Relaxed structures from a DFT study of Be on C's site in C (Fd-3m)

They can include metastable forms and reference structures, such as a clean host or a free molecule. Learned potentials proposed many of the starting structures, and made any amorphous part.

A periodic cell (BeC255, charge -1, net moment 1 μB), relaxed in r2SCAN:
256
Lattice="-7.1201 7.1201 7.1201 7.1201 -7.1201 7.1201 7.1201 7.1201 -7.1201" pbc="T T T"
C 6.227 6.229 -6.228
C 7.116 5.342 -5.34
C 5.338 7.12 -5.339
C 6.228 4.45 -4.449
C 4.449 6.23 -4.448
C 6.227 8.011 -4.449
C 4.45 9.788 -4.449
C 3.559 3.56 -3.559
C 7.119 3.56 -3.56
C 5.339 5.34 -3.559
C 3.56 7.121 -3.559
C 5.339 8.9 -3.559
C 2.67 2.669 -2.67
C 6.229 2.669 -2.67
C 4.449 4.45 -2.669
C 8.008 4.451 -2.671
C 2.672 6.233 -2.669
C 6.228 6.231 -2.669
C 4.449 8.01 -2.669
C 2.669 9.79 -2.669
C 3.559 1.781 -1.78
C 7.119 1.78 -1.78
C 10.664 1.761 -1.762
C 1.781 3.561 -1.779
C 5.34 3.558 -1.781
C 8.9 3.558 -1.782
C 3.56 5.342 -1.779
C 7.119 5.339 -1.781
C 1.78 7.122 -1.779
C 5.34 7.12 -1.779
C 3.559 8.901 -1.779
C 2.67 0.891 -0.89
C 6.228 0.891 -0.89
C 9.772 0.892 -0.871
C 0.9 2.671 -0.878
C 4.449 2.67 -0.89
C 8.008 2.669 -0.889
C 11.565 2.664 -0.888
C 6.229 4.447 -0.893
C 9.79 4.448 -0.892
C 2.671 4.452 -0.888
C 0.891 6.233 -0.888
C 4.45 6.231 -0.889
C 2.669 8.012 -0.889
C 3.558 0.003 -0.002
C 7.116 0 0.002
C 10.675 -0.004 0.007
C 14.237 0.001 0
C 1.783 1.78 0.005
C 5.339 1.781 0
C 8.889 1.777 0.01
C 12.458 1.779 0
C 0 3.561 0.003
C 3.56 3.561 0.002
C 7.119 3.558 -0.001
C 10.68 3.558 0
C 1.781 5.342 0.003
C 5.342 5.334 -0.005
C 0 7.122 0.002
C 3.563 7.124 0.004
C 1.773 8.903 -0.005
C 2.667 -0.886 0.888
C 6.227 -0.888 0.889
C 9.787 -0.892 0.895
C 0.888 0.891 0.891
C 4.449 0.891 0.89
C 8.003 0.891 0.896
C 11.567 0.888 0.893
C -0.892 2.669 0.891
C 2.672 2.671 0.893
C 6.228 2.67 0.891
C 9.787 2.668 0.892
C 8.011 4.447 0.889
C 0.891 4.452 0.893
C 4.45 4.451 0.891
C -0.89 6.233 0.893
C 2.672 6.234 0.894
C 6.23 6.219 0.88
C 0.89 8.012 0.891
C 4.454 8.015 0.896
C -0.891 9.789 0.891
C 2.658 9.791 0.88
C 0.886 11.572 0.889
C 3.555 -1.773 1.776
C 7.117 -1.781 1.782
C 10.678 -1.782 1.783
C 1.777 0.003 1.78
C 5.338 0.001 1.78
C 8.897 -0.001 1.783
C -0.002 1.781 1.781
C 3.56 1.781 1.782
C 7.116 1.779 1.783
C 10.679 1.779 1.781
C -1.781 3.56 1.781
C 1.78 3.561 1.782
C 5.34 3.561 1.781
C 8.901 3.558 1.781
C 0 5.342 1.782
C 3.563 5.344 1.784
C 7.123 5.335 1.778
C -1.78 7.121 1.782
C 1.783 7.124 1.784
C 5.357 7.115 1.775
C -0.001 8.901 1.781
C 3.553 8.918 1.775
C -1.782 10.677 1.783
C 1.774 10.685 1.778
C 2.652 -2.652 2.673
C 9.79 -2.671 2.671
C 0.883 -0.884 2.671
C 4.447 -0.888 2.669
C 8.008 -0.889 2.671
C 2.668 0.891 2.67
C 6.227 0.891 2.671
C 9.789 0.89 2.672
C 0.889 2.67 2.671
C 4.449 2.671 2.671
C 8.008 2.67 2.671
C -0.891 4.45 2.671
C 2.669 4.451 2.672
C 6.23 4.45 2.67
C -2.67 6.23 2.67
C 0.89 6.231 2.672
C 4.454 6.236 2.676
C -0.89 8.01 2.671
C 2.675 8.015 2.676
C -2.67 9.788 2.671
C 0.889 9.791 2.67
C 3.543 -3.543 3.541
Be 5.282 8.843 3.504
C 7.119 -3.56 3.56
C 1.769 -1.77 3.557
C 5.338 -1.78 3.559
C 8.903 -1.776 3.561
C -0.004 0.003 3.56
C 3.559 0.001 3.559
C 7.118 0 3.561
C 1.779 1.781 3.56
C 5.339 1.78 3.56
C 8.899 1.78 3.561
C -3.558 3.557 3.56
C -0.003 3.558 3.561
C 3.559 3.561 3.561
C 7.119 3.56 3.56
C -1.781 5.34 3.56
C 1.773 5.334 3.564
C 5.34 5.342 3.562
C -3.56 7.12 3.559
C -0.001 7.12 3.561
C 3.553 7.115 3.579
C -1.781 8.9 3.56
C 1.781 8.901 3.562
C 4.445 -2.669 4.445
C 2.667 -0.888 4.449
C 6.228 -0.889 4.45
C 4.45 0.891 4.449
C 2.669 2.67 4.45
C 6.228 2.67 4.45
C 8.01 4.449 4.449
C -4.449 6.229 4.449
C -0.891 6.231 4.45
C 6.227 6.232 4.449
C -2.67 8.011 4.449
C 2.671 9.788 4.449
C 6.311 -4.368 4.533
C 8.02 -2.659 4.451
C 0.888 0.891 4.45
C 8.009 0.89 4.451
C -0.892 2.669 4.451
C -2.67 4.45 4.45
C 0.885 4.447 4.45
C 4.449 4.45 4.451
C 2.658 6.219 4.451
C 0.889 8.01 4.451
C 4.394 7.955 4.536
C 7.119 -5.341 5.341
C 5.338 -3.56 5.341
C 3.56 -1.781 5.338
C 7.12 -1.777 5.341
C 1.781 0 5.338
C 5.34 0 5.34
C -0.001 1.78 5.341
C 3.562 1.779 5.338
C 7.117 1.781 5.339
C -1.782 3.56 5.341
C 1.777 3.558 5.341
C 5.338 3.56 5.34
C 8.897 3.56 5.339
C -3.561 5.342 5.338
C -0.003 5.339 5.341
C 3.556 5.335 5.345
C 7.116 5.341 5.338
C -1.782 7.123 5.338
C 1.774 7.118 5.345
C 5.32 7.105 5.358
C 6.229 -2.659 6.242
C 0.891 -0.891 6.227
C 4.45 -0.889 6.23
C -0.89 0.89 6.231
C 2.675 0.891 6.225
C 6.229 0.89 6.23
C -2.671 2.671 6.231
C 0.89 2.669 6.229
C 4.45 2.67 6.23
C 8.005 2.67 6.227
C 2.667 4.447 6.232
C 6.228 4.449 6.232
C -4.453 4.452 6.227
C -0.892 4.451 6.229
C -2.671 6.236 6.225
C 0.886 6.229 6.232
C 4.451 6.213 6.249
C 8.007 6.231 6.229
C 6.223 8.006 6.232
C 1.781 -1.782 7.118
C 5.339 -1.776 7.125
C 0.003 -0.003 7.116
C 3.562 -0.001 7.118
C -1.78 1.781 7.123
C 1.789 1.777 7.111
C 5.339 1.78 7.12
C -3.564 3.564 7.116
C -0.004 3.558 7.122
C 3.559 3.558 7.122
C 7.117 3.56 7.119
C -5.343 5.342 7.118
C -1.785 5.35 7.111
C 1.777 5.338 7.123
C 5.335 5.331 7.13
C 4.45 -2.671 8.011
C 2.673 -0.892 8.008
C 0.907 0.892 7.993
C 4.45 0.89 8.01
C -0.893 2.668 8.012
C 2.671 2.668 8.009
C 0.887 4.448 8.012
C 4.449 4.444 8.016
C -2.669 4.468 7.993
C 3.562 -1.782 8.9
C 1.786 -0.004 8.896
C 0.016 1.761 8.885
C 3.56 1.779 8.9
C -1.8 3.577 8.885
C 1.778 3.558 8.902
C -0.805 0.835 9.736
C -2.726 2.756 9.736
C 2.675 -2.676 9.791
C 0.907 -0.907 9.793
C 2.671 0.888 9.789
C 0.89 2.664 9.787
C -0.897 4.452 9.787
C 1.789 -1.79 10.677
C 0.016 -0.015 10.662
C 1.779 1.779 10.679
C 0.89 0.886 11.565
C 1.778 0.001 12.458

A periodic cell (BeC255, charge -2), relaxed in r2SCAN:
256
Lattice="-7.1201 7.1201 7.1201 7.1201 -7.1201 7.1201 7.1201 7.1201 -7.1201" pbc="T T T"
C 7.116 5.342 -5.34
C 6.229 4.45 -4.449
C 4.449 6.23 -4.449
C 3.558 3.56 -3.559
C 7.119 3.56 -3.56
C 5.339 5.34 -3.56
C 3.562 7.123 -3.559
C 2.668 2.67 -2.669
C 4.449 4.45 -2.67
C 8.009 4.45 -2.671
C 2.674 6.235 -2.67
C 6.229 6.23 -2.67
C 4.45 8.011 -2.669
C 2.669 9.79 -2.67
C 3.558 1.781 -1.78
C 7.119 1.779 -1.78
C 1.783 3.563 -1.776
C 5.34 3.557 -1.782
C 8.902 3.556 -1.783
C 3.561 5.342 -1.779
C 7.12 5.338 -1.782
C 1.781 7.123 -1.779
C 5.34 7.121 -1.779
C 3.559 8.901 -1.779
C 2.669 0.891 -0.889
C 6.229 0.89 -0.89
C 9.775 0.894 -0.876
C 0.903 2.666 -0.876
C 4.449 2.67 -0.89
C 8.009 2.669 -0.889
C 6.228 4.445 -0.894
C 2.672 4.452 -0.888
C 0.89 6.233 -0.888
C 4.45 6.23 -0.89
C 2.669 8.011 -0.89
C 3.558 0.002 -0.002
C 7.116 -0.001 0.003
C 10.676 -0.003 0.005
C 1.787 1.784 0.008
C 5.339 1.78 0
C 8.891 1.776 0.008
C 0.002 3.563 0.005
C 3.561 3.561 0.003
C 7.12 3.558 -0.002
C 1.781 5.343 0.003
C 5.343 5.332 -0.007
C 0 7.123 0.003
C 3.563 7.124 0.004
C 1.771 8.904 -0.007
C 2.667 -0.887 0.889
C 6.228 -0.89 0.89
C 9.787 -0.891 0.893
C 13.348 -0.89 0.891
C 0.889 0.891 0.891
C 4.449 0.89 0.891
C 8.004 0.891 0.895
C 11.569 0.89 0.89
C -0.891 2.67 0.89
C 2.674 2.669 0.895
C 6.229 2.67 0.891
C 9.789 2.669 0.891
C 4.45 4.45 0.89
C 8.01 4.447 0.889
C 0.89 4.452 0.893
C -0.892 6.235 0.895
C 2.672 6.233 0.893
C 6.225 6.216 0.877
C 0.889 8.011 0.89
C 4.452 8.013 0.895
C -0.891 9.79 0.891
C 2.655 9.787 0.877
C 0.886 11.572 0.889
C 3.556 -1.776 1.777
C 7.115 -1.783 1.784
C 10.678 -1.782 1.783
C 1.777 0.002 1.78
C 5.338 0 1.781
C 8.897 -0.001 1.783
C 12.458 0 1.78
C -0.002 1.781 1.78
C 3.562 1.781 1.783
C 7.116 1.779 1.783
C 10.679 1.779 1.78
C -1.78 3.56 1.78
C 1.781 3.561 1.783
C 5.34 3.561 1.781
C 8.901 3.558 1.78
C 0 5.342 1.783
C 3.563 5.343 1.784
C 7.122 5.336 1.777
C -1.78 7.123 1.783
C 1.782 7.124 1.784
C 5.359 7.112 1.773
C -0.001 8.901 1.781
C 3.551 8.921 1.773
C -1.782 10.677 1.783
C 1.775 10.683 1.777
C 2.655 -2.656 2.674
C 9.789 -2.67 2.672
C 0.884 -0.885 2.671
C 4.448 -0.89 2.67
C 8.009 -0.89 2.672
C -0.892 0.891 2.67
C 2.669 0.89 2.671
C 6.228 0.89 2.672
C 9.789 0.89 2.671
C -2.67 2.669 2.67
C 0.889 2.67 2.671
C 4.45 2.67 2.672
C 8.009 2.67 2.671
C -0.891 4.45 2.671
C 2.669 4.45 2.672
C 6.229 4.451 2.67
C -2.671 6.23 2.671
C 0.889 6.23 2.672
C 4.452 6.235 2.673
C -0.891 8.011 2.672
C 2.674 8.013 2.673
C -2.671 9.789 2.672
C 0.889 9.791 2.67
C 7.127 -3.552 3.581
C 1.771 -1.772 3.557
C 5.339 -1.784 3.561
C 8.907 -1.772 3.565
C -0.004 0.003 3.559
C 3.559 0 3.56
C 7.118 0 3.561
C -1.781 1.78 3.561
C 1.779 1.78 3.561
C 5.339 1.78 3.561
C 8.899 1.78 3.561
C -3.559 3.557 3.559
C -0.004 3.557 3.562
C 3.559 3.561 3.561
C 7.118 3.561 3.56
C -1.781 5.34 3.561
C 1.771 5.332 3.565
C 5.339 5.344 3.561
C -0.001 7.121 3.561
C 3.551 7.112 3.581
C -1.781 8.9 3.561
C 1.782 8.9 3.561
C 4.452 -2.675 4.448
C 8.023 -2.656 4.447
C 2.669 -0.89 4.449
C 4.45 0.89 4.449
C 6.228 2.67 4.449
C 0.884 4.445 4.45
C 8.009 4.45 4.449
C 2.655 6.216 4.447
C 6.226 6.235 4.448
C -2.671 8.011 4.449
C -0.891 9.789 4.449
C 2.674 9.787 4.448
C 6.289 -4.39 4.51
C 6.229 -0.89 4.451
C 0.889 0.89 4.45
C 8.009 0.89 4.45
C -0.892 2.669 4.451
C 2.669 2.67 4.45
C -2.671 4.45 4.45
C 4.448 4.451 4.451
C -0.891 6.23 4.45
C 0.889 8.01 4.451
C 4.389 7.95 4.51
C 7.127 -5.319 5.349
C 5.359 -3.552 5.349
C 3.563 -1.783 5.337
C 7.122 -1.776 5.344
C 1.781 -0.001 5.338
C 5.34 0 5.34
C -0.002 1.779 5.341
C 3.561 1.779 5.338
C 7.116 1.781 5.338
C -1.782 3.56 5.341
C 1.777 3.558 5.341
C 5.338 3.561 5.34
C 8.897 3.561 5.338
C -3.562 5.342 5.338
C -0.004 5.338 5.341
C 3.556 5.336 5.344
C 7.115 5.343 5.337
C -1.782 7.123 5.338
C 1.775 7.117 5.344
C 5.318 7.112 5.349
C 3.551 8.88 5.349
C 6.226 -6.227 6.226
C 4.452 -4.453 6.226
C 2.672 -2.673 6.228
C 6.225 -2.656 6.244
C 0.89 -0.891 6.228
C 4.45 -0.89 6.231
C -0.891 0.89 6.231
C 2.674 0.891 6.226
C 6.229 0.89 6.23
C -2.672 2.67 6.231
C 0.889 2.669 6.23
C 4.449 2.67 6.23
C 8.004 2.669 6.226
C 2.667 4.447 6.232
C 6.228 4.45 6.231
C -4.453 4.452 6.228
C -0.893 4.45 6.23
C -2.671 6.235 6.226
C 0.886 6.229 6.232
C 4.452 6.216 6.244
C 7.115 -7.116 7.117
C 5.339 -5.34 7.117
C 3.563 -3.564 7.117
C 1.781 -1.783 7.118
C 5.343 -1.772 7.128
C 0.002 -0.003 7.116
C 3.561 -0.001 7.118
C -1.781 1.78 7.124
C 1.787 1.776 7.113
C 5.339 1.78 7.121
C -3.564 3.563 7.116
C -0.005 3.556 7.124
C 3.558 3.558 7.123
C 7.116 3.561 7.118
C -5.344 5.343 7.118
C -1.785 5.348 7.113
C 1.776 5.337 7.123
C 5.335 5.332 7.128
C 4.45 -2.67 8.011
C 2.672 -0.891 8.009
C 0.903 0.894 7.997
C 4.449 0.89 8.011
C -0.894 2.667 8.015
C 2.669 2.669 8.01
C 0.886 4.447 8.013
C 4.449 4.445 8.016
C -2.668 4.464 7.997
C 3.561 -1.782 8.9
C 1.783 -0.003 8.897
C 0.007 1.759 8.893
C 3.558 1.779 8.901
C -1.802 3.568 8.893
C 1.776 3.556 8.904
C -0.831 0.83 9.731
C -2.731 2.73 9.731
C 2.674 -2.675 9.791
C 0.903 -0.904 9.794
C 2.668 0.89 9.79
C 0.884 2.667 9.794
C -0.894 4.445 9.794
C 1.787 -1.788 10.677
C 0.007 -0.008 10.66
C 3.558 0 10.68
Be -1.781 1.78 10.681
C 1.775 1.78 10.681
C -3.569 3.568 10.66
C 2.669 -0.89 11.569
C 0.884 0.893 11.568
C 1.776 0.004 12.457
C 0.886 -0.887 13.348
